Relaxed crystal structures

MgTa2F12 (I41/amd), relaxed in r2SCAN:
{"group": "I4_1/amd", "origin": 1, "cell": {"a": 7.899, "c": 15.964}, "sites": [["Mg", "4a", 0, 0, 0], ["Ta", "8e", 0, 0, 0.2481], ["F", "8e", 0, 0, 0.1225], ["F", "8e", 0, 0, 0.3632], ["F", "16h", 0, 0.2468, 0.2458], ["F", "16h", 0, 0.2347, 0.7643]]}

MgTa2F12 (R-3), relaxed in r2SCAN:
{"group": "R-3", "cell": {"a": 10.206, "c": 27.471}, "sites": [["Mg", "3a", 0, 0, 0], ["Mg", "9d", 0.5, 0, 0.5], ["Ta", "6c", 0, 0, 0.2548], ["Ta", "18f", 0.4844, 0.9868, 0.2515], ["F", "18f", 0.0336, 0.1709, 0.0432], ["F", "18f", 0.0109, 0.175, 0.5432], ["F", "18f", 0.5152, 0.1735, 0.0444], ["F", "18f", 0.3253, 0.8414, 0.0447], ["F", "18f", 0.6626, 0.9892, 0.0434], ["F", "18f", 0.5332, 0.1722, 0.5419], ["F", "18f", 0.3297, 0.8591, 0.5412], ["F", "18f", 0.6367, 0.9624, 0.5435]]}

CsMg(BF4)3 (R-3), relaxed in r2SCAN:
{"group": "R-3", "cell": {"a": 8.308, "c": 27.574}, "sites": [["Cs", "6c", 0, 0, 0.1469], ["Mg", "6c", 0, 0, 0.3392], ["B", "18f", 0.3526, 0.3408, 0.0638], ["F", "18f", 0.1661, 0.2366, 0.0568], ["F", "18f", 0.4733, 0.8916, 0.0469], ["F", "18f", 0.8198, 0.5513, 0.0363], ["F", "18f", 0.4011, 0.3472, 0.1122]]}

CsLiMg3(BF4)8 (P-3), relaxed in r2SCAN:
{"group": "P-3", "cell": {"a": 9.574, "c": 8.893}, "sites": [["Cs", "1b", 0, 0, 0.5], ["Li", "1a", 0, 0, 0], ["Mg", "3e", 0.5, 0, 0], ["B", "6g", 0.1643, 0.3305, 0.1884], ["B", "2d", "2/3", "1/3", 0.1919], ["F", "6g", 0.0402, 0.185, 0.1342], ["F", "6g", 0.5423, 0.1849, 0.131], ["F", "6g", 0.3157, 0.8569, 0.1312], ["F", "6g", 0.6437, 0.9577, 0.1273], ["F", "6g", 0.1706, 0.334, 0.3406], ["F", "2d", "2/3", "1/3", 0.3416]]}

CsLiMg6(BF4)14 (P-3), relaxed in r2SCAN:
{"group": "P-3", "cell": {"a": 12.732, "c": 8.634}, "sites": [["Cs", "1b", 0, 0, 0.5], ["Li", "1a", 0, 0, 0], ["Mg", "6g", 0.2849, 0.857, 0.0027], ["B", "6g", 0.1896, 0.2362, 0.1939], ["B", "6g", 0.4777, 0.0964, 0.1954], ["B", "2d", "1/3", "2/3", 0.1983], ["F", "6g", 0.0776, 0.1466, 0.139], ["F", "6g", 0.3643, 0.0037, 0.1349], ["F", "6g", 0.139, 0.7877, 0.1359], ["F", "6g", 0.3541, 0.7793, 0.135], ["F", "6g", 0.7918, 0.2894, 0.1306], ["F", "6g", 0.5688, 0.0749, 0.1315], ["F", "6g", 0.7834, 0.0654, 0.129], ["F", "6g", 0.1955, 0.2375, 0.3504], ["F", "6g", 0.4791, 0.0981, 0.3493], ["F", "2d", "1/3", "2/3", 0.3521]]}

CsLiMg4(BF4)10 (P-1), relaxed in r2SCAN:
{"group": "P-1", "cell": {"a": 8.31, "b": 12.688, "c": 8.872, "alpha": 89.51, "beta": 89.96, "gamma": 109.11}, "sites": [["Cs", "1b", 0, 0, 0.5], ["Li", "1a", 0, 0, 0], ["Mg", "2i", 0.4001, 0.8013, 0.0081], ["Mg", "2i", 0.8, 0.6014, -0.0013], ["B", "2i", 0.2657, 0.1962, 0.1862], ["B", "2i", 0.6707, 0.0013, 0.1901], ["B", "2i", 0.0641, 0.8012, 0.1913], ["B", "2i", 0.4659, 0.5969, 0.1937], ["B", "2i", 0.8623, 0.3975, 0.1879], ["F", "2i", 0.1076, 0.1305, 0.1335], ["F", "2i", 0.7948, 0.9593, 0.1375], ["F", "2i", 0.0972, 0.9088, 0.1353], ["F", "2i", 0.5077, 0.9313, 0.138], ["F", "2i", 0.194, 0.7591, 0.1377], ["F", "2i", 0.4954, 0.7073, 0.1361], ["F", "2i", 0.9073, 0.7308, 0.1283], ["F", "2i", 0.5943, 0.5588, 0.1288], ["F", "2i", 0.8948, 0.5075, 0.1282], ["F", "2i", 0.3073, 0.5289, 0.1322], ["F", "2i", 0.9929, 0.3585, 0.1291], ["F", "2i", 0.2985, 0.3081, 0.1314], ["F", "2i", 0.7062, 0.3296, 0.1223], ["F", "2i", 0.3943, 0.1582, 0.1209], ["F", "2i", 0.6978, 0.1087, 0.1226], ["F", "2i", 0.2747, 0.1941, 0.3385], ["F", "2i", 0.6714, 0.0088, 0.3424], ["F", "2i", 0.0557, 0.7972, 0.3438], ["F", "2i", 0.467, 0.5937, 0.3434], ["F", "2i", 0.8571, 0.3945, 0.3376]]}

CsLiMg3(BF4)8 (P-1), relaxed in r2SCAN:
{"group": "P-1", "cell": {"a": 8.293, "b": 9.573, "c": 8.916, "alpha": 89.36, "beta": 89.82, "gamma": 89.97}, "sites": [["Cs", "1b", 0, 0, 0.5], ["Li", "1a", 0, 0, 0], ["Mg", "1c", 0, 0.5, 0], ["Mg", "2i", 0.5007, 0.2485, 0.9922], ["B", "2i", 0.1665, 0.2459, 0.1848], ["B", "2i", 0.67, 0.0008, 0.1894], ["B", "2i", 0.1628, 0.7509, 0.1906], ["B", "2i", 0.6646, 0.4938, 0.1904], ["F", "2i", 0.041, 0.1637, 0.1328], ["F", "2i", 0.8152, 0.9479, 0.1369], ["F", "2i", 0.1427, 0.8859, 0.1348], ["F", "2i", 0.5415, 0.9135, 0.1379], ["F", "2i", 0.3139, 0.6979, 0.1368], ["F", "2i", 0.6411, 0.6332, 0.1357], ["F", "2i", 0.0408, 0.6631, 0.1283], ["F", "2i", 0.8141, 0.4468, 0.1288], ["F", "2i", 0.1441, 0.3858, 0.1296], ["F", "2i", 0.5413, 0.4107, 0.1243], ["F", "2i", 0.3144, 0.1976, 0.1202], ["F", "2i", 0.6436, 0.1354, 0.1221], ["F", "2i", 0.1761, 0.2437, 0.3365], ["F", "2i", 0.6669, 0.0101, 0.341], ["F", "2i", 0.1564, 0.7458, 0.3424], ["F", "2i", 0.6628, 0.4862, 0.3395]]}

Mg(BF4)2 (I4/m), relaxed in r2SCAN:
{"group": "I4/m", "cell": {"a": 15.913, "c": 5.12}, "sites": [["Mg", "8h", 0.3689, 0.1962, 0], ["B", "8h", 0.1586, 0.1791, 0], ["B", "8h", 0.8194, 0.5807, 0], ["F", "8h", 0.1487, 0.0961, 0], ["F", "8h", 0.2455, 0.2032, 0], ["F", "16i", 0.1217, 0.2185, 0.2223], ["F", "16i", 0.3658, 0.1066, 0.2759], ["F", "8h", 0.8188, 0.492, 0], ["F", "8h", 0.7416, 0.6137, 0]]}

CsMg2(BF4)5 (P-1), relaxed in r2SCAN:
{"group": "P-1", "cell": {"a": 8.347, "b": 12.687, "c": 9.982, "alpha": 111.37, "beta": 66.41, "gamma": 108.58}, "sites": [["Cs", "2i", 0.8327, 0.1061, 0.4503], ["Mg", "2i", 0.4015, 0.8014, -0.0133], ["Mg", "2i", 0.7981, 0.6042, 0.0037], ["B", "2i", 0.2004, 0.25, 0.1968], ["B", "2i", 0.5626, 0.0324, 0.2069], ["B", "2i", 0.9996, 0.8391, 0.1891], ["B", "2i", 0.3904, 0.6417, 0.1863], ["B", "2i", 0.7968, 0.4418, 0.1966], ["F", "2i", 0.0532, 0.1818, 0.1588], ["F", "2i", 0.6977, 0.98, 0.1748], ["F", "2i", 0.0468, 0.9389, 0.1497], ["F", "2i", 0.437, 0.9558, 0.1306], ["F", "2i", 0.1477, 0.7803, 0.1184], ["F", "2i", 0.4431, 0.7369, 0.1248], ["F", "2i", 0.859, 0.7601, 0.1328], ["F", "2i", 0.5422, 0.5928, 0.1374], ["F", "2i", 0.8416, 0.5365, 0.1341], ["F", "2i", 0.2631, 0.558, 0.1208], ["F", "2i", 0.9508, 0.3909, 0.1308], ["F", "2i", 0.2645, 0.3464, 0.1309], ["F", "2i", 0.6599, 0.3582, 0.1414], ["F", "2i", 0.3441, 0.1879, 0.1277], ["F", "2i", 0.6301, 0.132, 0.1492], ["F", "2i", 0.1701, 0.2899, 0.3494], ["F", "2i", 0.4728, 0.065, 0.3605], ["F", "2i", 0.9463, 0.8568, 0.3441], ["F", "2i", 0.3223, 0.6755, 0.3392], ["F", "2i", 0.7472, 0.4749, 0.3477]]}

Cs2Mg5(BF4)12 (P-1), relaxed in r2SCAN:
{"group": "P-1", "cell": {"a": 8.353, "b": 14.442, "c": 9.947, "alpha": 104.67, "beta": 66.42, "gamma": 89.54}, "sites": [["Cs", "2i", 0.7812, 0.0869, 0.4517], ["Mg", "2i", 0.0001, 0.3315, 0.0055], ["Mg", "2i", 0.4983, 0.1658, 0.0152], ["Mg", "1e", 0.5, 0.5, 0], ["B", "2i", 0.0749, 0.2088, 0.2018], ["B", "2i", 0.5472, 0.0272, 0.2076], ["B", "2i", 0.0812, 0.8649, 0.1854], ["B", "2i", 0.0736, 0.5359, 0.1902], ["B", "2i", 0.5728, 0.3697, 0.201], ["B", "2i", 0.5738, 0.703, 0.1876], ["F", "2i", 0.9613, 0.1522, 0.1632], ["F", "2i", 0.7088, 0.9837, 0.1741], ["F", "2i", 0.0797, 0.9486, 0.1478], ["F", "2i", 0.9816, 0.4671, 0.1285], ["F", "2i", 0.7512, 0.3272, 0.1398], ["F", "2i", 0.0896, 0.2899, 0.138], ["F", "2i", 0.9823, 0.7992, 0.1253], ["F", "2i", 0.7497, 0.6607, 0.1334], ["F", "2i", 0.0784, 0.615, 0.1271], ["F", "2i", 0.4794, 0.2992, 0.1441], ["F", "2i", 0.2496, 0.1568, 0.13], ["F", "2i", 0.5637, 0.1102, 0.1505], ["F", "2i", 0.4814, 0.6323, 0.1307], ["F", "2i", 0.2521, 0.492, 0.1282], ["F", "2i", 0.5746, 0.4467, 0.1334], ["F", "2i", 0.4596, 0.9629, 0.131], ["F", "2i", 0.2588, 0.8161, 0.1159], ["F", "2i", 0.5762, 0.7798, 0.1221], ["F", "2i", 0.0261, 0.2411, 0.3552], ["F", "2i", 0.4419, 0.0545, 0.3621], ["F", "2i", 1.0164, 0.8789, 0.3412], ["F", "2i", 1.0016, 0.5635, 0.342], ["F", "2i", 0.5017, 0.4002, 0.3528], ["F", "2i", 0.4958, 0.7348, 0.3415]]}

CsMg2(BF4)5 (C2/m), relaxed in r2SCAN:
{"group": "C2/m", "cell": {"a": 14.14, "b": 5.145, "c": 20.642, "beta": 105.68}, "sites": [["Cs", "4i", 0.172, 0, 0.0849], ["Mg", "4i", 0.1996, 0, 0.5907], ["Mg", "4i", 0.4472, 0, 0.2455], ["B", "4i", 0.0784, 0, 0.2355], ["B", "4i", 0.1582, 0, 0.4205], ["B", "4i", 0.2103, 0, 0.7588], ["B", "4i", 0.4307, 0, 0.0783], ["B", "4i", 0.4517, 0, 0.41], ["F", "4i", 0.0322, 0, 0.1679], ["F", "4i", 0.06, 0, 0.3967], ["F", "4i", 0.1784, 0, 0.2504], ["F", "4i", 0.1897, 0, 0.492], ["F", "4i", 0.2135, 0, 0.6909], ["F", "4i", 0.3007, 0, 0.8031], ["F", "4i", 0.4274, 0, 0.1486], ["F", "4i", 0.4436, 0, 0.3401], ["F", "4i", 0.4542, 0, 0.553], ["F", "4i", 0.4723, 0, 0.923], ["F", "8j", 0.0466, 0.2239, 0.2656], ["F", "8j", 0.1, 0.2774, 0.577], ["F", "8j", 0.1191, 0.2794, 0.9512], ["F", "8j", 0.1567, 0.2221, 0.7695], ["F", "8j", 0.2003, 0.2224, 0.398]]}

CsMg2(BF4)5 (R3m), relaxed in r2SCAN:
{"group": "R3m", "cell": {"a": 5.178, "c": 48.669}, "sites": [["Cs", "3a", 0, 0, 0.212], ["Mg", "3a", 0, 0, 0.0009], ["Mg", "3a", 0, 0, 0.1149], ["B", "3a", 0, 0, 0.7015], ["B", "3a", 0, 0, 0.8157], ["B", "3a", 0, 0, 0.3017], ["B", "3a", 0, 0, 0.4157], ["B", "3a", 0, 0, 0.57], ["F", "3a", 0, 0, 0.7294], ["F", "3a", 0, 0, 0.8433], ["F", "3a", 0, 0, 0.2745], ["F", "3a", 0, 0, 0.3882], ["F", "3a", 0, 0, 0.5399], ["F", "9b", 0.8146, 0.1854, 0.0245], ["F", "9b", 0.8149, 0.1851, 0.1384], ["F", "9b", 0.1858, 0.8142, 0.9796], ["F", "9b", 0.1859, 0.8141, 0.0933], ["F", "9b", 0.4807, 0.5193, 0.245]]}
